Relaxed structures from a DFT study of N on O's site in amorphous In2O3

They can include metastable forms and reference structures, such as a clean host or a free molecule. Learned potentials proposed many of the starting structures, and made any amorphous part.

A periodic cell (In72NO107, charge +1), relaxed in r2SCAN:
180
Lattice="13.4333 0 0 0 13.4333 0 0 0 13.4333" pbc="T T T"
In 13.083 8.073 0.037
In 9.925 6.705 0.121
O 11.946 0.324 0.22
In 9.766 10.056 0.177
In 2.038 10.782 0.151
O 6.792 3.1 0.338
O 5.518 7.364 0.318
In 7.537 1.175 0.364
O 1.097 4.003 0.427
O 4.003 4.707 0.812
In 12.563 4.781 0.852
O 11.14 8.399 1.049
In 12.618 11.767 0.964
O 3.032 12.408 0.964
O 0.472 9.673 1.123
In 7.221 8.352 1.312
O 5.984 13.385 1.285
In 2.737 2.902 1.425
In 8.036 4.387 1.362
O 6.037 10.15 1.367
O 1.106 1.413 1.505
O 3.398 9.619 1.483
O 8.402 6.576 1.642
In 10.548 1.161 1.663
O 12.067 2.859 1.709
In 7.468 11.788 1.717
O 10.865 5.408 1.944
O 0.087 6.525 1.942
O 8.618 9.904 1.954
In 4.918 6.239 2.104
In 1.883 8.295 2.088
O 8.629 0.24 2.155
O 9.225 2.957 2.413
O 10.992 11.514 2.358
O 0.327 12.159 2.687
In 2.087 13.245 2.651
O 3.571 1.471 2.775
O 2.993 6.672 2.83
In 11.548 7.193 2.752
O 6.609 5.032 2.862
In 4.633 10.522 2.955
O 1.814 3.566 3.22
O 6.203 7.708 3.182
In 5.289 0.386 3.314
O 6.496 2.084 3.311
In 13.423 2.163 3.253
O 11.673 0.86 3.461
In 1.246 5.561 3.463
In 10.039 9.982 3.482
O 6.301 11.857 3.531
In 10.743 3.873 3.583
In 8.093 6.636 3.789
O 3.598 12.21 3.809
O 9.909 7.886 3.938
In 8.383 1.527 3.977
O 1.244 8.904 3.999
In 12.186 12.364 4.063
O 12.73 3.898 4.314
O 1.288 0.981 4.526
In 6.111 3.793 4.486
In 3.046 2.4 4.635
O 12.463 7.03 4.554
O 9.537 5.213 4.702
O 4.507 9.543 4.81
O 11.62 10.492 4.835
O 8.559 10.127 4.948
O 4.178 4.204 4.951
O 9.947 2.468 5.065
In 12.892 8.948 5.248
O 7.916 0.103 5.437
O 4.627 0.98 5.376
O 1.466 5.69 5.443
In 7.185 11.62 5.407
In 2.587 8.921 5.544
In 5.636 7.997 5.555
In 10.764 6.619 5.803
N 7.311 6.764 5.817
O 7.262 2.743 5.892
O 6.869 5.346 5.905
In 3.638 12.354 5.941
O 12.342 13.077 6.169
In 0.237 4.171 6.302
In 10.98 1.494 6.524
O 2.176 3.029 6.463
In 3.209 5.251 6.511
O 3.764 7.381 6.522
O 2.358 10.777 6.516
In 0.67 0.733 6.602
In 8.6 4.136 6.612
In 6.416 0.969 6.696
O 11.211 8.483 6.738
O 5.545 12.115 6.714
O 0.781 8.609 6.788
In 9.463 9.753 6.764
O 12.277 5.584 6.95
O 12.838 2.378 7.063
O 2.549 0.153 7.229
O 7.823 11.046 7.345
O 9.559 5.879 7.423
O 6.048 8.403 7.834
In 3.246 1.955 7.902
O 10.02 3.07 7.859
O 1.519 5.315 7.953
In 0.33 6.969 7.99
O 10.392 0.256 8.109
In 7.729 6.957 8.059
O 5.271 2.076 8.16
O 10.449 10.941 8.181
In 1.494 10.137 8.328
In 6.04 10.675 8.417
In 12.049 12.281 8.371
O 7.61 0.665 8.523
In 11.064 4.862 8.537
O 4.12 5.1 8.462
O 9.054 8.537 8.498
O 7.419 4.807 8.626
In 4.109 7.925 8.676
O 0.177 0.319 8.783
In 8.855 12.182 8.809
In 11.196 8.795 8.928
O 12.878 10.267 8.948
O 4.142 10.027 8.988
O 1.945 8.166 9.079
In 5.641 3.994 9.277
In 9.374 1.663 9.39
O 2.106 2.704 9.45
O 12.181 6.951 9.354
O 12.841 4.143 9.499
In 13.048 2.142 9.659
In 2.38 4.873 9.769
O 5.569 12.374 9.757
O 1.846 11.409 9.888
In 6.147 0.938 10.025
O 7.701 10.718 9.994
O 7.657 7 10.31
O 10.363 4.991 10.533
O 3.927 7.111 10.633
In 3.809 11.429 10.582
O 12.136 12.453 10.566
O 11.139 1.732 10.665
O 5.01 2.534 10.716
In 8.232 4.993 10.708
In 8.438 8.904 10.738
O 8.995 13.147 10.683
O 8.377 2.882 10.754
O 10.55 9.306 10.871
In 0.888 12.93 10.866
In 12.492 5.543 11.03
O 1.169 5.993 11.137
In 2.013 8.088 11.217
In 12.379 10.471 11.196
In 2.848 2.051 11.317
O 6.125 4.988 11.325
O 3.096 13.386 11.364
O 0.696 1.533 11.507
O 3.2 4.199 11.61
In 5.815 7.045 11.565
O 0.065 8.811 11.598
O 6.272 9.052 11.649
In 7.055 11.891 11.594
In 10.681 13.305 11.919
In 10.179 3.195 11.989
O 3.058 9.788 12.011
O 6.443 0.469 12.087
O 5.08 11.506 12.358
O 12.168 3.677 12.493
In 5.148 3.632 12.642
O 0.478 11.749 12.612
O 9.043 4.874 12.915
O 11.966 6.381 12.87
O 8.71 8.353 12.911
O 11.23 11.223 12.864
In 2.308 5.47 13.016
O 9.562 1.482 13.176
O 3.802 1.995 13.249
In 4.857 9.53 13.152
O 8.33 11.645 13.223
In 4.464 13.368 13.196
In 13.256 1.998 13.369
O 1.853 7.447 13.399

A periodic cell (In72NO107, charge +1), relaxed in HSE06:
180
Lattice="13.4333 0 0 0 13.4333 0 0 0 13.4333" pbc="T T T"
In 13.102 8.061 0.045
In 9.942 6.723 0.138
O 11.933 0.337 0.187
In 2.039 10.771 0.166
O 6.806 3.105 0.328
O 5.542 7.366 0.312
In 9.794 10.105 0.28
In 7.539 1.179 0.351
O 1.102 3.995 0.419
O 4.007 4.699 0.786
In 12.568 4.776 0.854
In 12.61 11.806 0.933
O 3.03 12.401 0.967
O 11.17 8.372 1.076
O 0.517 9.627 1.129
In 8.047 4.395 1.345
In 7.238 8.359 1.311
O 5.983 13.402 1.293
In 2.738 2.879 1.411
O 6.031 10.148 1.388
O 1.111 1.406 1.49
O 3.409 9.62 1.497
In 10.541 1.202 1.632
O 8.41 6.566 1.638
O 12.085 2.847 1.671
In 7.443 11.795 1.727
O 10.885 5.395 1.961
O 0.104 6.489 1.969
O 8.597 9.915 1.998
O 8.63 0.256 2.137
In 4.956 6.235 2.07
In 1.909 8.291 2.093
O 10.997 11.426 2.3
O 9.23 2.979 2.401
In 2.086 13.237 2.647
O 0.329 12.15 2.651
O 3.567 1.457 2.778
O 3.037 6.669 2.789
In 11.558 7.168 2.768
O 6.612 5.016 2.854
In 4.631 10.516 2.974
In 13.41 2.145 3.226
O 1.826 3.549 3.197
O 6.239 7.688 3.151
In 5.285 0.391 3.328
O 6.492 2.08 3.348
O 11.697 0.804 3.365
In 1.341 5.545 3.416
In 10.041 9.962 3.506
O 6.289 11.864 3.543
In 10.716 3.879 3.609
In 8.085 6.637 3.791
O 3.582 12.193 3.825
O 9.891 7.877 3.93
In 8.382 1.514 3.951
O 1.266 8.854 4.018
In 12.195 12.346 4.026
O 12.697 3.839 4.303
O 1.274 0.984 4.501
In 6.112 3.802 4.489
In 3.034 2.389 4.629
O 12.419 7.043 4.581
O 9.524 5.213 4.735
O 4.494 9.479 4.79
O 11.669 10.48 4.785
O 9.972 2.381 4.998
O 4.181 4.173 4.975
O 8.603 10.21 4.98
In 12.902 8.935 5.245
O 7.86 0.132 5.43
O 4.624 0.975 5.381
O 1.471 5.65 5.399
In 7.177 11.648 5.423
In 5.616 7.984 5.606
In 2.584 8.915 5.568
In 10.739 6.632 5.824
N 7.287 6.766 5.819
O 7.26 2.784 5.915
O 6.848 5.372 5.904
In 3.624 12.356 5.95
O 12.331 13.088 6.138
In 0.205 4.179 6.25
O 2.154 3.021 6.446
In 10.97 1.506 6.521
In 3.188 5.228 6.512
In 0.64 0.751 6.577
O 3.747 7.367 6.558
O 2.389 10.75 6.556
In 6.411 1.016 6.697
In 8.537 4.188 6.679
O 11.182 8.508 6.732
O 5.52 12.076 6.705
O 0.765 8.605 6.798
In 9.449 9.791 6.794
O 12.261 5.58 6.949
O 12.82 2.391 7.024
O 2.519 0.178 7.184
O 7.812 11.084 7.369
O 9.549 5.898 7.452
O 9.993 3.087 7.839
O 6.031 8.41 7.829
In 3.232 1.965 7.877
O 1.5 5.324 7.931
In 0.333 6.972 7.999
O 10.387 0.281 8.105
In 7.725 6.996 8.069
O 5.247 2.047 8.177
O 10.441 10.979 8.185
In 1.46 10.15 8.341
In 6.041 10.711 8.428
In 12.037 12.306 8.376
O 7.602 0.683 8.537
In 11.07 4.844 8.527
O 4.056 4.956 8.453
O 9.042 8.564 8.49
O 7.378 4.843 8.639
In 4.096 7.983 8.689
O 0.148 0.331 8.766
In 8.851 12.199 8.832
In 11.192 8.786 8.902
O 12.86 10.282 8.94
O 4.185 10.047 9.036
O 1.944 8.202 9.093
In 5.628 3.988 9.298
O 12.197 6.963 9.347
In 9.373 1.675 9.386
O 2.1 2.656 9.452
O 12.837 4.126 9.511
In 13.052 2.13 9.68
In 2.322 4.809 9.742
O 5.564 12.375 9.775
O 1.86 11.435 9.876
In 6.138 0.92 10.029
O 7.712 10.73 10.026
O 7.677 7.026 10.326
O 10.372 5.007 10.512
O 3.96 7.149 10.615
In 3.807 11.433 10.602
O 12.156 12.442 10.573
O 11.14 1.742 10.656
O 5.039 2.529 10.73
O 8.414 2.922 10.737
In 8.239 5.019 10.707
O 9.021 13.167 10.68
In 8.459 8.924 10.78
O 10.564 9.29 10.823
In 0.885 12.913 10.886
In 12.487 5.549 11.023
O 1.172 5.981 11.105
In 2.019 8.08 11.227
In 12.352 10.449 11.186
In 2.862 2.034 11.315
O 6.128 5.004 11.328
O 3.101 13.382 11.384
O 0.701 1.514 11.511
O 3.189 4.176 11.582
In 5.825 7.062 11.562
O 0.082 8.832 11.624
In 7.05 11.875 11.625
O 6.308 9.053 11.706
In 10.701 13.326 11.893
In 10.187 3.214 11.978
O 3.064 9.782 12.033
O 6.46 0.452 12.088
O 5.077 11.507 12.37
O 12.169 3.684 12.488
In 5.155 3.635 12.639
O 0.49 11.747 12.634
O 11.227 11.215 12.845
O 9.063 4.901 12.907
O 11.982 6.379 12.872
O 8.771 8.401 12.946
In 2.307 5.439 12.987
O 9.557 1.509 13.164
O 3.813 1.991 13.243
In 4.864 9.537 13.169
In 4.463 13.361 13.212
O 8.314 11.638 13.253
In 13.259 2.005 13.362
O 1.857 7.405 13.38

A periodic cell (In72NO107, net moment 1 μB), relaxed in r2SCAN:
180
Lattice="13.4333 0 0 0 13.4333 0 0 0 13.4333" pbc="T T T"
O 11.942 0.352 0.156
In 9.912 6.736 0.202
In 2.029 10.771 0.167
O 6.812 3.077 0.264
In 7.534 1.151 0.372
O 1.062 3.972 0.395
O 5.545 7.381 0.368
In 9.848 10.172 0.4
O 3.944 4.689 0.75
In 12.542 4.773 0.825
In 12.614 11.82 0.874
O 3.021 12.405 0.938
O 11.192 8.394 1.041
O 0.501 9.62 1.1
O 5.972 13.387 1.32
In 2.72 2.889 1.408
In 7.962 4.412 1.357
In 7.249 8.349 1.414
O 6.04 10.143 1.439
O 1.096 1.404 1.468
O 3.414 9.611 1.514
In 10.536 1.168 1.633
O 12.031 2.858 1.69
O 8.402 6.551 1.761
In 7.46 11.787 1.796
O 0.116 6.5 1.909
O 10.898 5.438 1.961
In 4.884 6.234 2.079
In 1.904 8.256 2.06
O 8.574 9.904 2.11
O 10.932 11.368 2.082
O 8.618 0.275 2.166
O 9.18 3.011 2.385
O 0.363 12.106 2.579
In 2.094 13.228 2.626
O 6.387 4.906 2.679
In 11.642 7.223 2.746
O 3.549 1.453 2.774
O 2.975 6.614 2.818
In 4.66 10.459 3.042
In 13.4 2.147 3.207
O 1.805 3.55 3.206
O 6.212 7.629 3.247
O 11.733 0.749 3.332
In 5.271 0.384 3.352
O 6.416 2.117 3.386
In 1.206 5.546 3.468
In 10.143 10.024 3.517
In 10.714 3.911 3.562
O 6.3 11.87 3.598
O 3.596 12.181 3.813
In 8.336 1.589 3.943
O 10.048 7.934 3.906
In 8.109 6.716 3.973
O 1.345 8.822 4.003
In 12.361 12.379 4.08
O 12.714 3.864 4.296
O 1.216 0.892 4.462
In 6.056 3.927 4.486
In 2.982 2.359 4.631
O 12.542 6.955 4.558
O 11.931 10.448 4.581
O 9.54 5.238 4.763
O 10.02 2.369 4.903
O 4.622 9.443 4.856
O 9.052 10.81 5.035
O 4.131 4.065 5.161
In 12.999 8.879 5.24
O 4.549 0.981 5.426
O 1.462 5.6 5.44
O 7.838 0.236 5.46
O 6.8 5.711 5.523
In 2.705 8.861 5.532
In 7.248 11.706 5.452
In 5.824 7.827 5.625
N 7.96 8.153 5.689
In 10.77 6.682 5.79
O 7.241 2.889 5.887
In 3.633 12.321 5.947
O 12.357 13.081 6.154
In 0.173 4.136 6.293
O 1.954 2.777 6.443
In 10.885 1.504 6.503
In 3.192 5.298 6.541
O 3.825 7.33 6.51
O 2.42 10.695 6.521
In 0.654 0.803 6.602
In 8.403 4.361 6.641
In 6.381 1.091 6.688
O 11.236 8.52 6.709
In 9.284 9.585 6.737
O 5.539 12.155 6.728
O 0.854 8.522 6.792
O 12.214 5.562 6.943
O 12.707 2.385 7.117
O 2.501 0.058 7.242
O 9.484 5.988 7.438
O 7.75 10.978 7.379
In 3.251 1.862 7.832
O 9.877 3.116 7.786
O 1.461 5.239 7.912
O 6.05 8.052 7.894
In 0.308 6.931 8.01
O 10.356 0.249 8.081
O 10.417 10.896 8.116
O 5.242 2.167 8.153
In 7.775 6.985 8.312
In 1.514 10.068 8.307
In 12.028 12.248 8.29
In 5.991 10.769 8.431
O 7.568 0.668 8.506
In 11.004 4.824 8.501
O 4.044 5.217 8.543
O 7.328 4.856 8.637
O 0.163 0.304 8.748
In 4.13 7.768 8.726
O 9.063 8.558 8.674
In 8.863 12.125 8.803
In 11.194 8.833 8.887
O 12.899 10.265 8.89
O 4.231 9.913 9.036
O 1.978 8.095 9.09
In 9.326 1.668 9.341
In 5.543 4.042 9.332
O 12.147 6.944 9.335
O 2.13 2.633 9.393
O 12.819 4.13 9.486
In 12.988 2.112 9.61
In 2.243 4.771 9.751
O 5.518 12.394 9.77
O 1.877 11.354 9.858
In 6.172 0.938 10.049
O 7.701 10.722 10.04
O 10.321 4.941 10.496
O 7.731 6.99 10.512
O 12.137 12.442 10.493
O 11.093 1.73 10.616
In 3.813 11.377 10.609
O 5.008 2.511 10.728
O 8.335 2.857 10.749
O 8.971 13.148 10.655
In 8.193 4.956 10.801
O 3.955 7.139 10.759
In 0.889 12.902 10.79
In 8.511 8.948 10.876
O 10.626 9.273 10.868
In 12.431 5.541 11.006
O 1.123 5.967 11.111
In 2.046 8.08 11.231
In 12.388 10.465 11.167
In 2.84 1.998 11.285
O 6.076 4.992 11.341
O 3.075 13.344 11.358
O 0.677 1.514 11.451
O 3.147 4.14 11.559
In 5.843 7.074 11.648
O 0.1 8.812 11.562
O 6.334 9.079 11.743
In 7.078 11.869 11.65
In 10.679 13.283 11.862
In 10.156 3.167 11.982
O 3.079 9.787 12.043
O 6.441 0.446 12.101
O 5.095 11.5 12.381
O 12.136 3.665 12.468
O 0.486 11.726 12.561
In 5.116 3.606 12.651
O 11.2 11.267 12.761
O 9.036 4.901 12.93
O 11.941 6.371 12.855
In 2.276 5.432 12.962
O 8.769 8.446 13.044
O 9.549 1.465 13.156
O 3.782 1.966 13.238
In 4.876 9.544 13.212
In 4.469 13.355 13.205
In 13.263 2.004 13.321
O 8.329 11.68 13.308
O 1.859 7.411 13.37
In 13.087 8.061 13.42

A periodic cell (In72NO107, net moment 1 μB), relaxed in HSE06:
180
Lattice="13.4333 0 0 0 13.4333 0 0 0 13.4333" pbc="T T T"
O 11.933 0.357 0.147
In 9.93 6.733 0.22
In 2.026 10.76 0.173
O 6.822 3.073 0.25
In 7.538 1.151 0.357
O 1.063 3.963 0.393
O 5.558 7.385 0.357
In 9.856 10.177 0.422
O 3.934 4.675 0.723
In 12.546 4.763 0.829
In 12.597 11.845 0.872
O 3.012 12.4 0.934
O 11.223 8.354 1.047
O 0.54 9.579 1.107
O 5.973 13.394 1.316
In 2.721 2.868 1.396
In 7.963 4.409 1.351
In 7.265 8.348 1.41
O 1.098 1.4 1.465
O 3.424 9.616 1.522
O 6.036 10.136 1.452
In 10.534 1.191 1.623
O 12.044 2.841 1.673
O 8.409 6.535 1.758
In 7.445 11.784 1.794
O 0.133 6.465 1.942
O 10.92 5.424 1.976
In 4.913 6.23 2.045
O 10.935 11.3 2.049
In 1.926 8.262 2.07
O 8.566 9.911 2.118
O 8.62 0.286 2.153
O 9.185 3.027 2.392
O 6.351 4.859 2.634
O 0.355 12.115 2.569
In 2.095 13.221 2.621
O 3.545 1.439 2.777
O 3.013 6.62 2.777
In 11.654 7.202 2.76
In 4.666 10.45 3.057
In 13.389 2.131 3.197
O 1.815 3.53 3.189
O 6.248 7.602 3.211
O 11.736 0.715 3.295
In 5.272 0.389 3.353
O 6.421 2.109 3.418
In 1.303 5.528 3.426
In 10.133 10.031 3.533
In 10.698 3.918 3.587
O 6.297 11.88 3.601
O 3.587 12.165 3.82
In 8.339 1.576 3.921
O 10.048 7.947 3.883
In 8.132 6.753 3.975
O 1.359 8.793 4.021
In 12.395 12.389 4.103
O 12.683 3.812 4.298
O 1.205 0.895 4.453
In 6.05 3.941 4.471
In 2.98 2.355 4.629
O 12.505 6.987 4.588
O 11.945 10.457 4.56
O 9.548 5.26 4.779
O 4.613 9.373 4.825
O 10.012 2.339 4.89
O 9.051 10.832 5.045
O 4.126 4.066 5.151
In 12.997 8.889 5.233
O 4.548 0.98 5.418
O 1.462 5.566 5.402
O 7.803 0.268 5.458
O 6.802 5.723 5.476
In 7.257 11.737 5.453
In 5.82 7.79 5.639
In 2.705 8.861 5.55
N 7.939 8.193 5.675
In 10.765 6.696 5.815
O 7.211 2.937 5.912
In 3.619 12.333 5.943
O 12.374 13.076 6.158
In 0.15 4.151 6.259
O 1.954 2.786 6.434
In 10.875 1.536 6.516
In 3.174 5.285 6.538
O 3.792 7.319 6.526
In 0.638 0.824 6.6
O 2.455 10.678 6.554
In 6.375 1.139 6.685
In 8.38 4.388 6.654
O 11.195 8.541 6.712
In 9.254 9.603 6.747
O 5.523 12.138 6.697
O 0.825 8.536 6.801
O 12.198 5.559 6.956
O 12.701 2.398 7.078
O 2.485 0.081 7.209
O 7.747 11.021 7.392
O 9.469 5.991 7.452
In 3.233 1.872 7.825
O 9.863 3.124 7.786
O 1.443 5.259 7.899
O 6.035 7.93 7.866
In 0.309 6.945 8.021
O 10.355 0.267 8.073
O 10.413 10.917 8.119
O 5.217 2.147 8.161
In 1.479 10.083 8.31
In 12.02 12.267 8.3
In 7.782 6.981 8.358
In 5.984 10.87 8.425
O 7.558 0.689 8.521
In 10.997 4.808 8.501
O 4.008 5.119 8.526
O 0.143 0.323 8.748
O 7.32 4.855 8.662
In 4.13 7.812 8.721
O 9.04 8.576 8.676
In 8.874 12.129 8.825
In 11.178 8.848 8.873
O 12.884 10.284 8.89
O 1.986 8.137 9.095
O 4.307 9.92 9.065
In 9.325 1.668 9.349
In 5.54 4.038 9.337
O 12.162 6.976 9.336
O 2.125 2.609 9.4
O 12.801 4.114 9.497
In 12.992 2.106 9.649
In 2.224 4.74 9.727
O 1.891 11.371 9.845
O 5.478 12.425 9.771
In 6.161 0.935 10.051
O 7.7 10.749 10.066
O 10.328 4.962 10.488
O 7.743 6.996 10.538
O 12.16 12.433 10.504
O 11.097 1.73 10.617
In 3.81 11.37 10.619
O 9.005 13.164 10.646
O 5.027 2.515 10.733
O 3.972 7.161 10.73
O 8.379 2.88 10.754
In 8.198 4.961 10.825
O 10.616 9.286 10.841
In 0.892 12.886 10.811
In 8.509 8.962 10.89
In 12.428 5.554 10.991
O 1.127 5.957 11.078
In 2.049 8.072 11.233
In 12.369 10.453 11.174
In 2.847 1.988 11.285
O 6.077 5.001 11.349
O 3.072 13.341 11.373
O 0.682 1.497 11.465
O 3.134 4.121 11.54
In 5.84 7.082 11.643
O 0.112 8.831 11.589
In 7.075 11.862 11.677
O 6.356 9.073 11.778
In 10.699 13.29 11.852
In 10.169 3.17 11.982
O 6.456 0.431 12.094
O 3.084 9.78 12.058
O 5.093 11.5 12.38
O 12.137 3.655 12.474
In 5.12 3.604 12.65
O 0.485 11.721 12.586
O 11.191 11.269 12.754
O 9.053 4.908 12.934
In 2.267 5.404 12.937
O 11.964 6.355 12.855
O 8.806 8.452 13.059
O 9.55 1.478 13.159
O 3.792 1.958 13.232
In 4.884 9.55 13.223
In 4.464 13.346 13.213
In 13.263 2.002 13.326
O 8.316 11.666 13.322
O 1.856 7.374 13.352
In 13.107 8.042 13.428

A periodic cell (In72NO107, charge -1), relaxed in r2SCAN:
180
Lattice="13.4333 0 0 0 13.4333 0 0 0 13.4333" pbc="T T T"
In 13.079 8.074 0.028
O 11.959 0.374 0.158
O 6.829 3.069 0.245
In 9.904 6.691 0.222
In 9.782 10.056 0.186
In 2.037 10.786 0.182
In 7.546 1.152 0.363
O 1.069 3.995 0.387
O 5.57 7.386 0.38
O 3.946 4.703 0.717
In 12.555 4.8 0.815
In 12.62 11.845 0.917
O 3.044 12.419 0.942
O 11.166 8.423 1.049
O 0.51 9.637 1.126
O 5.996 13.367 1.3
In 2.747 2.919 1.401
In 7.946 4.414 1.371
O 6.084 10.118 1.444
O 1.12 1.436 1.457
In 7.267 8.315 1.478
O 3.434 9.619 1.515
In 10.56 1.156 1.651
O 12.049 2.892 1.694
O 8.414 6.538 1.828
In 7.51 11.781 1.765
O 10.902 5.451 1.943
O 0.091 6.538 1.912
O 8.672 9.915 2.004
O 8.632 0.274 2.147
In 4.872 6.236 2.081
In 1.916 8.265 2.07
O 11.017 11.638 2.296
O 9.189 3.016 2.393
O 6.289 4.834 2.598
O 0.4 12.137 2.594
In 2.116 13.262 2.624
O 3.582 1.478 2.761
O 2.964 6.607 2.808
In 11.595 7.23 2.773
In 4.675 10.498 3.016
In 0.009 2.187 3.205
O 1.84 3.583 3.2
In 5.292 0.373 3.336
O 6.456 2.084 3.342
O 6.247 7.625 3.317
O 11.774 0.841 3.366
In 10.75 3.904 3.549
In 1.158 5.565 3.488
In 10.189 10.072 3.465
O 6.338 11.861 3.57
O 3.627 12.211 3.8
O 10.041 7.991 3.94
In 8.363 1.583 3.966
O 1.372 8.808 4.016
In 12.302 12.384 4.03
In 8.155 6.752 4.122
O 12.77 3.926 4.285
In 6.081 3.87 4.447
O 1.266 0.932 4.457
In 3.008 2.373 4.627
O 12.561 6.948 4.554
O 11.969 10.425 4.579
O 9.644 5.252 4.757
O 10.045 2.387 4.916
O 4.623 9.522 4.853
O 9.083 10.826 4.992
O 4.173 4.042 5.197
In 13.022 8.87 5.262
O 4.576 0.971 5.412
O 6.893 5.534 5.45
O 1.523 5.618 5.445
In 7.267 11.678 5.44
O 7.872 0.198 5.451
In 2.725 8.876 5.547
In 5.882 7.995 5.631
O 7.289 2.803 5.859
In 10.827 6.652 5.851
In 3.656 12.324 5.945
N 7.963 7.971 5.978
O 12.359 13.095 6.136
In 0.236 4.149 6.311
O 1.966 2.775 6.442
In 10.909 1.486 6.501
In 3.262 5.341 6.534
O 3.919 7.372 6.511
O 2.398 10.726 6.497
In 0.665 0.801 6.586
In 8.419 4.329 6.608
In 6.404 1.048 6.681
O 11.28 8.509 6.721
In 9.294 9.555 6.668
O 5.556 12.124 6.724
O 0.899 8.526 6.806
O 12.293 5.564 6.989
O 12.728 2.397 7.114
O 2.515 0.066 7.239
O 7.767 10.953 7.361
O 9.573 5.895 7.461
In 3.262 1.874 7.827
O 9.894 3.064 7.788
O 1.517 5.272 7.914
In 0.333 6.95 8.041
In 7.789 7.075 8.041
O 6.02 8.331 8.049
O 10.368 0.229 8.081
O 5.26 2.143 8.143
O 10.439 10.885 8.089
In 1.571 10.1 8.328
In 12.038 12.243 8.294
In 5.995 10.644 8.425
O 7.574 0.642 8.507
In 11.034 4.753 8.496
O 4.088 5.237 8.54
O 7.324 4.895 8.552
O 9.13 8.544 8.685
O 0.161 0.305 8.751
In 4.124 7.828 8.768
In 8.867 12.099 8.777
In 11.213 8.872 8.903
O 12.927 10.282 8.91
O 4.084 9.996 8.996
O 1.973 8.108 9.119
In 9.33 1.64 9.346
In 5.585 4.039 9.302
O 2.145 2.65 9.388
O 12.188 7.004 9.374
O 12.847 4.139 9.497
In 12.996 2.118 9.608
In 2.285 4.796 9.748
O 5.543 12.347 9.768
O 1.843 11.373 9.911
In 6.144 0.913 10.02
O 7.705 10.703 10.011
O 7.67 6.996 10.384
O 10.348 4.956 10.494
O 12.131 12.452 10.524
O 11.098 1.744 10.62
In 3.804 11.395 10.616
O 8.992 13.131 10.639
O 5.021 2.517 10.707
O 8.351 2.899 10.705
In 8.217 5.007 10.679
O 3.946 7.145 10.784
In 8.492 8.897 10.774
In 0.88 12.928 10.819
O 10.603 9.341 10.919
In 12.438 5.574 11
O 1.136 5.977 11.113
In 12.404 10.488 11.2
In 2.855 2.019 11.279
O 6.102 4.99 11.316
In 2.037 8.096 11.256
O 3.095 13.368 11.355
O 0.688 1.538 11.454
O 3.163 4.151 11.551
In 5.865 7.068 11.625
O 0.095 8.831 11.605
In 7.06 11.856 11.606
O 6.304 9.085 11.696
In 10.676 13.307 11.876
In 10.138 3.197 11.978
O 6.454 0.444 12.079
O 3.081 9.797 12.061
O 5.094 11.5 12.39
O 12.129 3.684 12.467
In 5.144 3.617 12.631
O 0.488 11.75 12.592
O 11.217 11.264 12.849
O 9.014 4.899 12.923
O 11.94 6.394 12.855
In 2.289 5.449 12.951
O 8.717 8.334 12.98
O 9.563 1.47 13.152
O 3.803 1.981 13.229
In 4.899 9.535 13.211
O 8.329 11.643 13.247
In 4.486 13.368 13.197
In 13.267 2.037 13.323
O 1.857 7.421 13.385
